Relaxed crystal structures

KBa2OsO6 (P21/c), relaxed in r2SCAN:
{"group": "P2_1/n", "cell": {"a": 5.997, "b": 6.256, "c": 8.656, "beta": 89.57}, "sites": [["Os", "2a", 0, 0, 0], ["K", "2d", 0, 0, 0.5], ["Ba", "4e", 0.5091, 0.9515, 0.2489], ["O", "4e", 0.0788, 0.0353, 0.2102], ["O", "4e", 0.7468, 0.1659, 0.0345], ["O", "4e", 0.1644, 0.2508, 0.9482]]}

BaCoO3 (R-3m), relaxed in r2SCAN:
{"group": "R-3m", "cell": {"a": 5.611, "c": 20.695}, "sites": [["Ba", "3a", 0, 0, 0], ["Ba", "6c", 0, 0, 0.2211], ["Co", "3b", 0, 0, 0.5], ["Co", "6c", 0, 0, 0.3818], ["O", "9e", 0.5, 0, 0], ["O", "18h", 0.1447, -0.1447, 0.5588]]}

Ba3Fe2O8 (C2), relaxed in r2SCAN:
{"group": "C2", "cell": {"a": 9.707, "b": 5.771, "c": 7.862, "beta": 113.71}, "sites": [["Ba", "2a", 0, 0, 0], ["Ba", "4c", 0.207, 0.0253, 0.6249], ["Fe", "4c", 0.5942, 0.0257, 0.783], ["O", "4c", 0.6781, 0.0987, 0.0133], ["O", "4c", 0.4839, 0.261, 0.6948], ["O", "4c", 0.7235, 1.0137, 0.69], ["O", "4c", 0.4873, 0.7791, 0.699]]}

KOsO4 (I-4), relaxed in r2SCAN:
{"group": "I-4", "cell": {"a": 5.703, "c": 12.451}, "sites": [["Os", "2a", 0, 0, 0], ["Os", "2c", 0, 0.5, 0.25], ["K", "2b", 0, 0, 0.5], ["K", "2d", 0, 0.5, 0.75], ["O", "8g", 0.2287, 0.1255, 0.0727], ["O", "8g", 0.8711, 0.7102, 0.3328]]}

BaMnO4 (I41/amd), relaxed in r2SCAN:
{"group": "I4_1/amd", "origin": 2, "cell": {"a": 7.835, "c": 6.829}, "sites": [["Ba", "4a", 0, 0.75, 0.125], ["Mn", "4b", 0, 0.25, 0.375], ["O", "16h", 0, 0.0836, 0.2298]]}

Ba3Cr2O8 (C2), relaxed in r2SCAN:
{"group": "C2", "cell": {"a": 9.951, "b": 5.75, "c": 7.852, "beta": 114.84}, "sites": [["Ba", "2a", 0, 0, 0], ["Ba", "4c", 0.2057, -0.0221, 0.6179], ["Cr", "4c", 0.5931, -0.0223, 0.7793], ["O", "4c", 0.6706, 0.947, 0.0139], ["O", "4c", 0.4883, 0.2214, 0.7011], ["O", "4c", 0.7262, -0.016, 0.6965], ["O", "4c", 0.483, 0.7397, 0.6922]]}

KOsO4 (I41/a), relaxed in HSE06:
{"group": "I4_1/a", "origin": 2, "cell": {"a": 5.78, "c": 12.822}, "sites": [["K", "4a", 0, 0.25, 0.125], ["Os", "4b", 0, 0.25, 0.625], ["O", "16f", 0.1247, 0.0264, 0.6949]]}
